Relaxed structures from a DFT study of an adlayer of SiH on Si-terminated TiSi(210) (axes b < c < a)

They can include metastable forms and reference structures, such as a clean host or a free molecule. Learned potentials proposed many of the starting structures, and made any amorphous part.

A slab (H14Si46Ti32), relaxed in rev-vdW-DF2 with the first 36 atoms held:
92
Lattice="10.9641 0 0 -4.5495 8.8918 0 0 0 25" pbc="T T F"
Si -0.157 1.901 6
Si 4.657 3.206 6
Si -2.432 6.347 6
Si 2.382 7.652 6
Ti 2.087 3.151 6.142
Ti 6.984 4.295 6.142
Ti -0.188 7.597 6.142
Ti 4.709 8.741 6.142
Ti 1.447 0.019 6.636
Ti 6.344 1.162 6.636
Ti -0.828 4.465 6.636
Ti 4.069 5.608 6.636
Si 3.774 1.107 6.778
Si 8.588 2.413 6.778
Si 1.499 5.553 6.778
Si 6.313 6.859 6.778
Si 8.401 0.67 8.426
Si 2.251 1.975 8.426
Si 6.126 5.116 8.426
Si -0.024 6.421 8.426
Ti -0.319 1.92 8.568
Ti 4.578 3.064 8.568
Ti -2.594 6.366 8.568
Ti 2.303 7.51 8.568
Ti 7.73 3.234 9.062
Ti 1.663 4.377 9.062
Ti 5.455 7.68 9.062
Ti -0.612 8.823 9.062
Si 6.182 1.181 9.204
Si -0.907 4.322 9.204
Si 3.907 5.627 9.204
Si -3.182 8.768 9.204
Si -0.155 0.744 10.852
Si 3.72 3.885 10.852
Si -2.43 5.19 10.852
Si 1.445 8.331 10.852
Ti 8.242 0.678 10.977
Ti 2.163 1.832 11.016
Ti 5.964 5.143 10.985
Ti -0.089 6.267 10.986
Ti 5.317 2 11.496
Ti -0.752 3.141 11.518
Ti -3.028 7.589 11.493
Si 7.647 3.103 11.569
Ti 3.03 6.424 11.578
Si 5.369 7.535 11.617
Si -0.772 8.847 11.643
Si 1.503 4.365 11.689
Si 6.155 3.954 13.227
Si -0.927 7.108 13.241
Si 3.87 8.388 13.253
Ti -0.264 0.59 13.376
Si 1.369 2.614 13.385
Ti 1.317 8.325 13.358
Ti 3.624 3.945 13.505
Ti -2.498 5.028 13.469
Ti 7.807 1.92 13.783
Si 5.279 1.805 14.03
Ti 5.555 6.423 13.992
Ti 2.959 0.749 14.084
Si -0.918 3.092 14.145
Ti 0.665 5.189 14.056
Si -3.131 7.656 14.061
Si 2.941 6.348 14.251
Si 6.936 0.302 15.614
Si 0.614 7.346 15.625
Si 9.267 1.313 15.675
Si 7.372 3.427 15.687
Si -1.167 5.7 15.733
Si 7.367 5.889 15.72
Si 6.02 8.287 15.723
Si 2.316 4.365 15.847
Si 5.27 4.584 15.763
Si 3.933 2.486 15.852
Si -1.631 8.07 16.114
Si 1.778 1.629 16.244
Si 0.235 3.345 16.221
Si 3.905 7.432 16.195
H 6.39 0.856 16.909
H 1.147 7.123 17.029
H -4.152 8.395 16.998
H 9.3 1.63 17.146
H 4.651 2.24 17.147
H 7.98 3.389 17.078
H 4.911 4.882 17.197
H 2.634 5.002 17.164
H -1.258 5.314 17.182
H 7.29 6.035 17.216
H 3.908 6.892 17.59
H -1.949 8.082 17.581
H 1.982 1.433 17.728
H -0.088 3.646 17.651

A slab (H14Si46Ti32), relaxed in rev-vdW-DF2 with the first 36 atoms held:
92
Lattice="10.9641 0 0 -4.5495 8.8918 0 0 0 25" pbc="T T F"
Si -0.157 1.901 6
Si 4.657 3.206 6
Si -2.432 6.347 6
Si 2.382 7.652 6
Ti 2.087 3.151 6.142
Ti 6.984 4.295 6.142
Ti -0.188 7.597 6.142
Ti 4.709 8.741 6.142
Ti 1.447 0.019 6.636
Ti 6.344 1.162 6.636
Ti -0.828 4.465 6.636
Ti 4.069 5.608 6.636
Si 3.774 1.107 6.778
Si 8.588 2.413 6.778
Si 1.499 5.553 6.778
Si 6.313 6.859 6.778
Si 8.401 0.67 8.426
Si 2.251 1.975 8.426
Si 6.126 5.116 8.426
Si -0.024 6.421 8.426
Ti -0.319 1.92 8.568
Ti 4.578 3.064 8.568
Ti -2.594 6.366 8.568
Ti 2.303 7.51 8.568
Ti 7.73 3.234 9.062
Ti 1.663 4.377 9.062
Ti 5.455 7.68 9.062
Ti -0.612 8.823 9.062
Si 6.182 1.181 9.204
Si -0.907 4.322 9.204
Si 3.907 5.627 9.204
Si -3.182 8.768 9.204
Si -0.155 0.744 10.852
Si 3.72 3.885 10.852
Si -2.43 5.19 10.852
Si 1.445 8.331 10.852
Ti 8.237 0.701 10.991
Ti 2.167 1.839 10.976
Ti 5.958 5.123 11.015
Ti -0.095 6.273 10.98
Ti 5.312 2.003 11.52
Ti 3.034 6.438 11.487
Ti -3.022 7.59 11.493
Ti -0.77 3.148 11.576
Si 1.494 4.39 11.619
Si 5.378 7.532 11.64
Si -0.762 8.833 11.572
Si 7.625 3.108 11.689
Si -0.946 7.121 13.226
Si 3.876 8.425 13.244
Si 1.311 2.675 13.252
Ti -0.227 0.627 13.356
Ti 3.534 3.881 13.377
Si 6.13 4.036 13.393
Ti -2.43 5.074 13.502
Ti 1.275 8.361 13.47
Ti 2.919 0.756 13.786
Ti 7.808 1.949 14.049
Ti 0.692 5.189 14.004
Si -3.193 7.658 14.028
Si 5.181 1.892 14.148
Si 3.033 6.311 14.05
Ti 5.542 6.422 14.095
Si -0.886 3.1 14.25
Si 9.527 0.585 15.606
Si 1.093 0.999 15.616
Si 7.137 0.174 15.737
Si 3.276 2.297 15.678
Si 2.478 4.471 15.719
Si 1.358 6.964 15.736
Si -0.655 8.415 15.693
Si 8.112 3.772 15.845
Si -0.951 6.043 15.782
Si 7.535 6.191 15.864
Si 4.195 7.259 16.123
Si 6.06 2.691 16.219
Si 0.549 3.255 16.197
Si 5.581 4.951 16.264
H 1.227 0.228 16.908
H 9.658 1.137 17.017
H 3.044 5.037 16.995
H 4.216 0.046 17.081
H 3.566 2.149 17.147
H -3.221 6.946 17.146
H 6.782 0.323 17.189
H 8.812 3.647 17.163
H -0.918 5.579 17.217
H 1.385 6.823 17.235
H 6.111 2.247 17.647
H 0.113 3.575 17.592
H 4.061 7.032 17.601
H 5.554 5.221 17.749

A slab (H14Si46Ti32), relaxed in rev-vdW-DF2 with the first 36 atoms held:
92
Lattice="10.9641 0 0 -4.5495 8.8918 0 0 0 25" pbc="T T F"
Si -0.157 1.901 6
Si 4.657 3.206 6
Si -2.432 6.347 6
Si 2.382 7.652 6
Ti 2.087 3.151 6.142
Ti 6.984 4.295 6.142
Ti -0.188 7.597 6.142
Ti 4.709 8.741 6.142
Ti 1.447 0.019 6.636
Ti 6.344 1.162 6.636
Ti -0.828 4.465 6.636
Ti 4.069 5.608 6.636
Si 3.774 1.107 6.778
Si 8.588 2.413 6.778
Si 1.499 5.553 6.778
Si 6.313 6.859 6.778
Si 8.401 0.67 8.426
Si 2.251 1.975 8.426
Si 6.126 5.116 8.426
Si -0.024 6.421 8.426
Ti -0.319 1.92 8.568
Ti 4.578 3.064 8.568
Ti -2.594 6.366 8.568
Ti 2.303 7.51 8.568
Ti 7.73 3.234 9.062
Ti 1.663 4.377 9.062
Ti 5.455 7.68 9.062
Ti -0.612 8.823 9.062
Si 6.182 1.181 9.204
Si -0.907 4.322 9.204
Si 3.907 5.627 9.204
Si -3.182 8.768 9.204
Si -0.155 0.744 10.852
Si 3.72 3.885 10.852
Si -2.43 5.19 10.852
Si 1.445 8.331 10.852
Ti 8.242 0.678 10.977
Ti 2.163 1.833 11.016
Ti 5.964 5.143 10.985
Ti -0.089 6.267 10.986
Ti 5.317 2 11.497
Ti -0.752 3.141 11.517
Ti -3.028 7.589 11.494
Si 7.648 3.103 11.568
Ti 3.03 6.423 11.579
Si 5.369 7.535 11.617
Si -0.772 8.847 11.643
Si 1.503 4.365 11.689
Si 6.156 3.954 13.227
Si -0.927 7.109 13.241
Si 3.87 8.388 13.253
Ti -0.265 0.591 13.376
Si 1.368 2.614 13.386
Ti 1.317 8.325 13.357
Ti 3.625 3.945 13.505
Ti -2.497 5.028 13.468
Ti 7.808 1.92 13.783
Si 5.28 1.804 14.031
Ti 5.556 6.423 13.99
Ti 2.96 0.75 14.085
Si -0.918 3.091 14.144
Ti 0.664 5.188 14.057
Si -3.13 7.657 14.061
Si 2.941 6.348 14.253
Si 6.938 0.303 15.615
Si 0.611 7.35 15.626
Si 9.268 1.315 15.676
Si 7.369 3.427 15.687
Si -1.167 5.699 15.732
Si 7.365 5.888 15.718
Si 6.016 8.287 15.723
Si 2.315 4.363 15.848
Si 5.267 4.583 15.761
Si 3.932 2.485 15.852
Si -1.635 8.07 16.114
Si 1.776 1.629 16.244
Si 0.233 3.346 16.221
Si 3.902 7.43 16.198
H 6.388 0.859 16.908
H 1.141 7.127 17.031
H -4.143 8.402 16.989
H 9.3 1.631 17.147
H 4.654 2.244 17.146
H 7.972 3.384 17.079
H 4.907 4.885 17.193
H 2.634 5.001 17.164
H -1.263 5.314 17.18
H 7.287 6.035 17.213
H 3.906 6.887 17.593
H -1.95 8.082 17.582
H 1.987 1.436 17.728
H -0.091 3.646 17.651

A slab (H14Si46Ti32), relaxed in rev-vdW-DF2 with the first 36 atoms held:
92
Lattice="10.9641 0 0 -4.5495 8.8918 0 0 0 25" pbc="T T F"
Si -0.157 1.901 6
Si 4.657 3.206 6
Si -2.432 6.347 6
Si 2.382 7.652 6
Ti 2.087 3.151 6.142
Ti 6.984 4.295 6.142
Ti -0.188 7.597 6.142
Ti 4.709 8.741 6.142
Ti 1.447 0.019 6.636
Ti 6.344 1.162 6.636
Ti -0.828 4.465 6.636
Ti 4.069 5.608 6.636
Si 3.774 1.107 6.778
Si 8.588 2.413 6.778
Si 1.499 5.553 6.778
Si 6.313 6.859 6.778
Si 8.401 0.67 8.426
Si 2.251 1.975 8.426
Si 6.126 5.116 8.426
Si -0.024 6.421 8.426
Ti -0.319 1.92 8.568
Ti 4.578 3.064 8.568
Ti -2.594 6.366 8.568
Ti 2.303 7.51 8.568
Ti 7.73 3.234 9.062
Ti 1.663 4.377 9.062
Ti 5.455 7.68 9.062
Ti -0.612 8.823 9.062
Si 6.182 1.181 9.204
Si -0.907 4.322 9.204
Si 3.907 5.627 9.204
Si -3.182 8.768 9.204
Si -0.155 0.744 10.852
Si 3.72 3.885 10.852
Si -2.43 5.19 10.852
Si 1.445 8.331 10.852
Ti 8.241 0.691 10.994
Ti 2.157 1.842 10.983
Ti 5.966 5.119 11.004
Ti -0.097 6.275 10.957
Ti 5.321 2.011 11.48
Ti -0.772 3.142 11.534
Ti 3.048 6.442 11.543
Si 1.488 4.398 11.62
Ti -3.02 7.601 11.578
Si -0.766 8.854 11.596
Si 7.626 3.098 11.66
Si 5.398 7.526 11.663
Si 1.293 2.687 13.246
Si -0.901 7.122 13.179
Ti 3.537 3.861 13.339
Si 3.887 8.424 13.278
Si 6.101 3.992 13.375
Ti -2.491 5.04 13.428
Ti 1.318 8.309 13.372
Ti -0.186 0.557 13.54
Ti 2.87 0.791 13.872
Si 5.188 1.791 14.041
Ti 7.753 1.971 14.043
Ti 0.642 5.214 13.977
Ti 5.514 6.381 14.022
Si 2.972 6.281 14.115
Si -0.902 3.102 14.174
Si -3.026 7.452 14.253
Si -1.399 5.9 15.601
Si 0.657 7.175 15.65
Si 6.945 0.094 15.659
Si 1.176 1.481 15.708
Si 2.524 4.49 15.704
Si 9.248 1.051 15.793
Si 3.604 2.357 15.779
Si 8.027 3.921 15.765
Si 6.135 8.027 15.838
Si -1.342 8.358 15.976
Si 0.411 3.654 16.146
Si 6.04 5.122 16.189
Si 3.969 7.275 16.161
Si 6.001 2.757 16.252
H 6.349 0.386 17.013
H 8.769 3.597 17.028
H 2.972 5.105 16.998
H 1.16 6.858 17.041
H 1.223 0.951 17.117
H -1.56 5.756 17.097
H 9.486 1.511 17.207
H 6.763 7.875 17.183
H 3.404 2.074 17.261
H -1.775 8.421 17.413
H 0.028 3.92 17.567
H 3.955 6.878 17.603
H 6.34 2.381 17.669
H 5.968 5.464 17.66

A slab (H15Si47Ti32), relaxed in rev-vdW-DF2 with the first 36 atoms held:
94
Lattice="10.9641 0 0 -4.5495 8.8918 0 0 0 25" pbc="T T F"
Si -0.157 1.901 6
Si 4.657 3.206 6
Si -2.432 6.347 6
Si 2.382 7.652 6
Ti 2.087 3.151 6.142
Ti 6.984 4.295 6.142
Ti -0.188 7.597 6.142
Ti 4.709 8.741 6.142
Ti 1.447 0.019 6.636
Ti 6.344 1.162 6.636
Ti -0.828 4.465 6.636
Ti 4.069 5.608 6.636
Si 3.774 1.107 6.778
Si 8.588 2.413 6.778
Si 1.499 5.553 6.778
Si 6.313 6.859 6.778
Si 8.401 0.67 8.426
Si 2.251 1.975 8.426
Si 6.126 5.116 8.426
Si -0.024 6.421 8.426
Ti -0.319 1.92 8.568
Ti 4.578 3.064 8.568
Ti -2.594 6.366 8.568
Ti 2.303 7.51 8.568
Ti 7.73 3.234 9.062
Ti 1.663 4.377 9.062
Ti 5.455 7.68 9.062
Ti -0.612 8.823 9.062
Si 6.182 1.181 9.204
Si -0.907 4.322 9.204
Si 3.907 5.627 9.204
Si -3.182 8.768 9.204
Si -0.155 0.744 10.852
Si 3.72 3.885 10.852
Si -2.43 5.19 10.852
Si 1.445 8.331 10.852
Ti 8.241 0.692 10.981
Ti 2.164 1.841 11.023
Ti 5.959 5.133 10.961
Ti -0.11 6.286 10.989
Ti 3.066 6.463 11.41
Ti -0.758 3.146 11.509
Ti 5.296 1.976 11.552
Si 7.631 3.095 11.598
Si 5.387 7.532 11.611
Ti -3.026 7.588 11.581
Si -0.783 8.827 11.65
Si 1.493 4.417 11.686
Si 6.104 3.949 13.191
Si 3.878 8.387 13.223
Si 1.271 2.657 13.311
Si -0.917 7.072 13.316
Ti -2.566 5.059 13.351
Ti 1.291 8.424 13.437
Ti -0.218 0.568 13.473
Ti 3.469 3.933 13.526
Ti 7.739 1.87 13.876
Si 2.811 6.393 13.886
Ti 3.003 0.671 14.045
Ti 5.428 6.329 13.954
Si -1.053 3.142 14.098
Si 5.211 1.984 14.232
Ti 0.564 5.113 14.189
Si -3.214 7.515 14.19
Si 7.077 5.176 15.574
Si 1.145 1.272 15.727
Si 9.338 1.415 15.721
Si 3.248 2.469 15.704
Si 4.846 4.49 15.693
Si -1.482 5.358 15.686
Si 5.794 8.072 15.705
Si 2.676 8.865 15.725
Si 0.153 8.786 15.887
Si 6.721 2.857 16.005
Si 2.344 4.968 15.959
Si 0.388 3.41 16.13
Si -1.91 7.681 16.204
Si 3.788 6.889 16.277
Si 0.492 6.54 16.38
H -1.72 4.488 16.904
H 7.143 5.75 16.974
H 7.021 0.469 17.138
H 6.391 7.956 17.07
H 4.794 0.644 17.181
H 1.149 0.809 17.158
H 9.402 1.642 17.206
H 3.619 2.447 17.153
H 4.73 4.588 17.201
H 6.508 2.493 17.444
H 2.334 4.364 17.361
H 0.08 3.551 17.589
H -2.286 7.95 17.627
H 4.189 6.859 17.737
H 0.303 6.104 17.817

A slab (H15Si47Ti32), relaxed in rev-vdW-DF2 with the first 36 atoms held:
94
Lattice="10.9641 0 0 -4.5495 8.8918 0 0 0 25" pbc="T T F"
Si -0.157 1.901 6
Si 4.657 3.206 6
Si -2.432 6.347 6
Si 2.382 7.652 6
Ti 2.087 3.151 6.142
Ti 6.984 4.295 6.142
Ti -0.188 7.597 6.142
Ti 4.709 8.741 6.142
Ti 1.447 0.019 6.636
Ti 6.344 1.162 6.636
Ti -0.828 4.465 6.636
Ti 4.069 5.608 6.636
Si 3.774 1.107 6.778
Si 8.588 2.413 6.778
Si 1.499 5.553 6.778
Si 6.313 6.859 6.778
Si 8.401 0.67 8.426
Si 2.251 1.975 8.426
Si 6.126 5.116 8.426
Si -0.024 6.421 8.426
Ti -0.319 1.92 8.568
Ti 4.578 3.064 8.568
Ti -2.594 6.366 8.568
Ti 2.303 7.51 8.568
Ti 7.73 3.234 9.062
Ti 1.663 4.377 9.062
Ti 5.455 7.68 9.062
Ti -0.612 8.823 9.062
Si 6.182 1.181 9.204
Si -0.907 4.322 9.204
Si 3.907 5.627 9.204
Si -3.182 8.768 9.204
Si -0.155 0.744 10.852
Si 3.72 3.885 10.852
Si -2.43 5.19 10.852
Si 1.445 8.331 10.852
Ti 8.237 0.681 10.985
Ti 2.156 1.832 11.012
Ti 5.963 5.139 10.959
Ti -0.108 6.283 10.977
Ti -0.746 3.139 11.437
Ti 3.038 6.43 11.537
Ti -3.027 7.599 11.541
Ti 5.321 1.988 11.556
Si 7.646 3.091 11.589
Si 1.497 4.394 11.635
Si 5.37 7.531 11.62
Si -0.771 8.858 11.654
Si 6.138 3.973 13.18
Si 3.87 8.385 13.244
Si 1.26 2.66 13.299
Ti -2.563 5.088 13.328
Si -0.961 7.11 13.257
Ti -0.258 0.62 13.486
Ti 3.506 3.879 13.543
Ti 1.263 8.375 13.554
Ti 7.814 1.888 13.887
Si -1.037 3.199 13.927
Ti 0.562 5.138 13.985
Ti 5.531 6.37 13.96
Ti 2.91 0.716 14.051
Si 2.914 6.331 14.142
Si -3.191 7.55 14.14
Si 5.283 1.994 14.208
Si 4.938 4.466 15.617
Si 7.172 5.21 15.6
Si -1.383 5.571 15.568
Si 7.362 0.109 15.683
Si 2.173 4.487 15.719
Si 5.979 8.148 15.726
Si 4.64 0.16 15.808
Si 1.088 1.38 15.77
Si 9.393 1.727 15.842
Si 3.284 2.434 15.752
Si 0.738 6.817 15.767
Si 6.831 2.912 16.009
Si 3.993 7.068 16.134
Si -1.843 7.808 16.173
Si 0.07 3.458 16.281
H -1.441 4.832 16.904
H 7.224 5.755 17.012
H 6.994 0.459 17.101
H 4.684 4.624 17.092
H 2.55 4.949 17.088
H 6.522 7.967 17.109
H 4.928 0.636 17.19
H 1.149 0.973 17.225
H 3.679 2.488 17.197
H 1.19 6.735 17.203
H 9.259 1.265 17.287
H 6.594 2.533 17.442
H 3.98 6.673 17.576
H -2.185 8.019 17.614
H 0.25 3.713 17.76

A slab (H15Si47Ti32), relaxed in rev-vdW-DF2 with the first 36 atoms held:
94
Lattice="10.9641 0 0 -4.5495 8.8918 0 0 0 25" pbc="T T F"
Si -0.157 1.901 6
Si 4.657 3.206 6
Si -2.432 6.347 6
Si 2.382 7.652 6
Ti 2.087 3.151 6.142
Ti 6.984 4.295 6.142
Ti -0.188 7.597 6.142
Ti 4.709 8.741 6.142
Ti 1.447 0.019 6.636
Ti 6.344 1.162 6.636
Ti -0.828 4.465 6.636
Ti 4.069 5.608 6.636
Si 3.774 1.107 6.778
Si 8.588 2.413 6.778
Si 1.499 5.553 6.778
Si 6.313 6.859 6.778
Si 8.401 0.67 8.426
Si 2.251 1.975 8.426
Si 6.126 5.116 8.426
Si -0.024 6.421 8.426
Ti -0.319 1.92 8.568
Ti 4.578 3.064 8.568
Ti -2.594 6.366 8.568
Ti 2.303 7.51 8.568
Ti 7.73 3.234 9.062
Ti 1.663 4.377 9.062
Ti 5.455 7.68 9.062
Ti -0.612 8.823 9.062
Si 6.182 1.181 9.204
Si -0.907 4.322 9.204
Si 3.907 5.627 9.204
Si -3.182 8.768 9.204
Si -0.155 0.744 10.852
Si 3.72 3.885 10.852
Si -2.43 5.19 10.852
Si 1.445 8.331 10.852
Ti 8.237 0.687 10.974
Ti 2.168 1.826 11.024
Ti 5.958 5.155 10.969
Ti -0.094 6.269 11.01
Ti 5.322 2 11.485
Ti -0.74 3.143 11.472
Ti -3.014 7.584 11.504
Si 7.643 3.108 11.558
Ti 3.036 6.434 11.553
Si 5.36 7.549 11.591
Si 1.517 4.368 11.727
Si -0.766 8.836 11.692
Si 6.133 3.986 13.18
Si 3.86 8.397 13.237
Ti -0.266 0.589 13.355
Si 1.397 2.554 13.431
Ti -2.527 5.01 13.412
Si -0.89 7.063 13.351
Ti 1.305 8.408 13.421
Ti 3.587 3.946 13.562
Ti 7.844 1.936 13.782
Ti 5.521 6.451 13.917
Si 5.308 1.913 14.048
Si -0.895 3.094 14.017
Si -3.174 7.643 14.06
Ti 0.646 5.078 14.205
Si 2.885 6.391 14.248
Ti 3.029 0.627 14.278
Si 7.194 0.35 15.675
Si 9.447 1.547 15.738
Si 7.142 3.3 15.711
Si 5.161 4.642 15.653
Si -1.381 5.365 15.724
Si 7.236 5.837 15.651
Si 5.931 8.321 15.691
Si 3.894 2.474 15.871
Si 2.324 4.295 15.887
Si 0.304 8.646 15.988
Si 3.882 7.343 16.21
Si -1.872 7.712 16.235
Si 0.233 3.194 16.315
Si 1.808 1.492 16.373
Si 0.648 6.415 16.384
H -4.19 8.373 16.946
H 6.931 1.031 17.005
H -1.661 4.59 16.984
H 4.868 4.928 17.101
H 9.114 1.544 17.221
H 4.636 2.541 17.171
H 7.51 3.134 17.176
H 2.705 4.828 17.236
H 7.12 5.913 17.156
H 4.817 0.386 17.354
H 3.885 6.822 17.612
H 0.076 3.622 17.747
H -2.158 7.87 17.7
H 0.541 5.974 17.824
H 2.084 1.362 17.853

A slab (H16Si48Ti32), relaxed in rev-vdW-DF2 with the first 36 atoms held:
96
Lattice="10.9641 0 0 -4.5495 8.8918 0 0 0 25" pbc="T T F"
Si -0.157 1.901 6
Si 4.657 3.206 6
Si -2.432 6.347 6
Si 2.382 7.652 6
Ti 2.087 3.151 6.142
Ti 6.984 4.295 6.142
Ti -0.188 7.597 6.142
Ti 4.709 8.741 6.142
Ti 1.447 0.019 6.636
Ti 6.344 1.162 6.636
Ti -0.828 4.465 6.636
Ti 4.069 5.608 6.636
Si 3.774 1.107 6.778
Si 8.588 2.413 6.778
Si 1.499 5.553 6.778
Si 6.313 6.859 6.778
Si 8.401 0.67 8.426
Si 2.251 1.975 8.426
Si 6.126 5.116 8.426
Si -0.024 6.421 8.426
Ti -0.319 1.92 8.568
Ti 4.578 3.064 8.568
Ti -2.594 6.366 8.568
Ti 2.303 7.51 8.568
Ti 7.73 3.234 9.062
Ti 1.663 4.377 9.062
Ti 5.455 7.68 9.062
Ti -0.612 8.823 9.062
Si 6.182 1.181 9.204
Si -0.907 4.322 9.204
Si 3.907 5.627 9.204
Si -3.182 8.768 9.204
Si -0.155 0.744 10.852
Si 3.72 3.885 10.852
Si -2.43 5.19 10.852
Si 1.445 8.331 10.852
Ti 8.244 0.672 11.004
Ti 2.162 1.848 11.004
Ti 5.969 5.118 11.004
Ti -0.113 6.294 11.004
Ti 5.368 2.035 11.364
Ti -0.692 3.163 11.365
Ti 3.093 6.481 11.364
Ti -2.967 7.609 11.365
Si 7.68 3.079 11.717
Si 1.508 4.431 11.724
Si 5.405 7.525 11.717
Si -0.767 8.877 11.724
Si 1.159 2.595 13.31
Si 5.993 3.865 13.31
Si -1.116 7.041 13.31
Si 3.718 8.311 13.31
Ti 10.515 0.528 13.603
Ti 3.374 3.767 13.614
Ti 8.24 4.974 13.603
Ti 1.099 8.213 13.614
Si 4.998 1.755 13.782
Si -1.13 3.022 13.788
Si 2.723 6.201 13.782
Si -3.405 7.468 13.788
Ti 2.648 0.611 14.221
Ti 7.54 1.788 14.219
Ti 0.373 5.057 14.221
Ti 5.265 6.234 14.219
Si 4.486 0.18 15.933
Si 9.4 1.446 15.924
Si 3.472 2.322 15.921
Si 8.272 3.532 15.947
Si 2.212 4.626 15.933
Si 7.125 5.892 15.924
Si 1.197 6.768 15.921
Si 5.997 7.977 15.947
Si 0.967 1.392 15.97
Si 4.91 4.415 15.965
Si -1.308 5.838 15.97
Si 2.635 8.861 15.965
Si 5.972 2.302 16.277
Si -0.126 3.494 16.29
Si 3.697 6.748 16.277
Si -2.401 7.94 16.29
H 6.826 0.124 17.43
H 0.899 1.028 17.441
H 9.259 1.155 17.405
H 3.147 2.385 17.4
H 7.947 3.593 17.42
H 2.1 4.345 17.411
H 4.551 4.57 17.43
H -1.375 5.474 17.441
H 6.984 5.601 17.405
H 0.872 6.831 17.4
H 5.672 8.039 17.42
H -0.175 8.791 17.412
H 6.092 2.232 17.776
H -0.098 3.633 17.79
H 3.817 6.678 17.776
H -2.373 8.079 17.79

A slab (H16Si48Ti32), relaxed in rev-vdW-DF2 with the first 36 atoms held:
96
Lattice="10.9641 0 0 -4.5495 8.8918 0 0 0 25" pbc="T T F"
Si -0.157 1.901 6
Si 4.657 3.206 6
Si -2.432 6.347 6
Si 2.382 7.652 6
Ti 2.087 3.151 6.142
Ti 6.984 4.295 6.142
Ti -0.188 7.597 6.142
Ti 4.709 8.741 6.142
Ti 1.447 0.019 6.636
Ti 6.344 1.162 6.636
Ti -0.828 4.465 6.636
Ti 4.069 5.608 6.636
Si 3.774 1.107 6.778
Si 8.588 2.413 6.778
Si 1.499 5.553 6.778
Si 6.313 6.859 6.778
Si 8.401 0.67 8.426
Si 2.251 1.975 8.426
Si 6.126 5.116 8.426
Si -0.024 6.421 8.426
Ti -0.319 1.92 8.568
Ti 4.578 3.064 8.568
Ti -2.594 6.366 8.568
Ti 2.303 7.51 8.568
Ti 7.73 3.234 9.062
Ti 1.663 4.377 9.062
Ti 5.455 7.68 9.062
Ti -0.612 8.823 9.062
Si 6.182 1.181 9.204
Si -0.907 4.322 9.204
Si 3.907 5.627 9.204
Si -3.182 8.768 9.204
Si -0.155 0.744 10.852
Si 3.72 3.885 10.852
Si -2.43 5.19 10.852
Si 1.445 8.331 10.852
Ti 8.243 0.661 11.011
Ti 2.16 1.838 11.011
Ti 5.968 5.144 10.964
Ti -0.109 6.282 11.034
Ti 5.317 2.01 11.501
Ti -0.734 3.133 11.523
Si 7.658 3.099 11.536
Ti 3.043 6.437 11.533
Ti -3.02 7.592 11.459
Si 5.374 7.532 11.648
Si 1.504 4.402 11.732
Si -0.775 8.851 11.694
Si 6.176 3.932 13.156
Si -0.935 7.077 13.348
Si 3.9 8.328 13.337
Ti -0.275 0.59 13.361
Si 1.386 2.624 13.368
Ti -2.505 5.027 13.448
Ti 1.329 8.391 13.377
Ti 3.641 3.976 13.458
Ti 7.803 1.889 13.704
Ti 5.578 6.295 14.027
Si -3.227 7.628 13.992
Si 5.171 1.91 14.117
Si -0.927 3.109 14.148
Ti 2.914 0.678 14.218
Ti 0.746 5.159 14.314
Si 2.998 6.384 14.253
Si 9.296 1.049 15.505
Si 6.819 0.398 15.622
Si 7.676 3.482 15.593
Si 5.291 3.905 15.635
Si 0.284 7.671 15.562
Si 0.797 1.005 15.679
Si 2.624 3.851 15.782
Si 7.431 6.003 15.777
Si -1.144 5.606 15.874
Si 0.372 3.252 16.259
Si -1.942 7.934 16.286
H 6.079 1.184 16.672
Si 3.177 1.716 16.719
Si 1.699 6.128 16.764
Si 5.255 6.838 16.81
H 0.646 0.125 16.896
H 9.403 1.338 16.981
H 8.284 3.367 16.967
H 2.939 4.912 16.955
H 7.374 5.54 17.221
Si 3.229 7.841 17.181
H -1.256 5.308 17.348
H 5.089 5.536 17.559
H -0.074 3.463 17.672
H 6.226 7.541 17.722
H 2.184 1.486 17.841
Si 4.859 2.938 17.781
H -1.955 8.043 17.785
H 1.044 5.603 18.013
H 6.109 2.442 18.441
H 3.045 8.46 18.543
H 4.134 3.825 18.752
